Relaxed structures: P-3m1 SnS2(0001) on P42/nmc HfO2(101)

2 cells of SnS2(0001) on 1 of HfO2(101), with [11-20] along [010]; the film is strained by −1.3% and −2.7% in the plane and +2.0% along its normal. The learned potential PET-MAD placed the film on the substrate, for up to three pairs of terminations. DFT then relaxed up to 6 Å on each side of the interface, with the rest of the substrate held and the rest of the film rigid, and the same atoms of each slab alone.

The strained slab of P-3m1 SnS2(0001) alone (16 S and 8 Sn atoms), relaxed in r2SCAN+rVV10:
24
Lattice="3.5642 0 0 0 6.265 0 0 0 34.56" pbc="T T F"
S 1.771 0.992 6.723
S 3.554 4.125 6.723
Sn 1.772 3.079 8.213
Sn 3.553 6.212 8.213
S 3.553 2.034 9.704
S 1.769 5.166 9.704
S 1.77 3.12 12.789
S 3.552 6.252 12.789
Sn 3.55 2.076 14.282
Sn 1.768 5.209 14.282
S 1.767 1.029 15.771
S 3.549 4.162 15.771
S 1.77 3.12 18.835
S 3.552 6.252 18.835
Sn 3.55 2.076 20.328
Sn 1.768 5.209 20.328
S 1.767 1.029 21.817
S 3.549 4.162 21.817
S 1.77 3.097 24.857
S 3.552 6.229 24.857
Sn 3.553 2.053 26.347
Sn 1.771 5.185 26.347
S 1.77 1.005 27.837
S 3.552 4.138 27.837
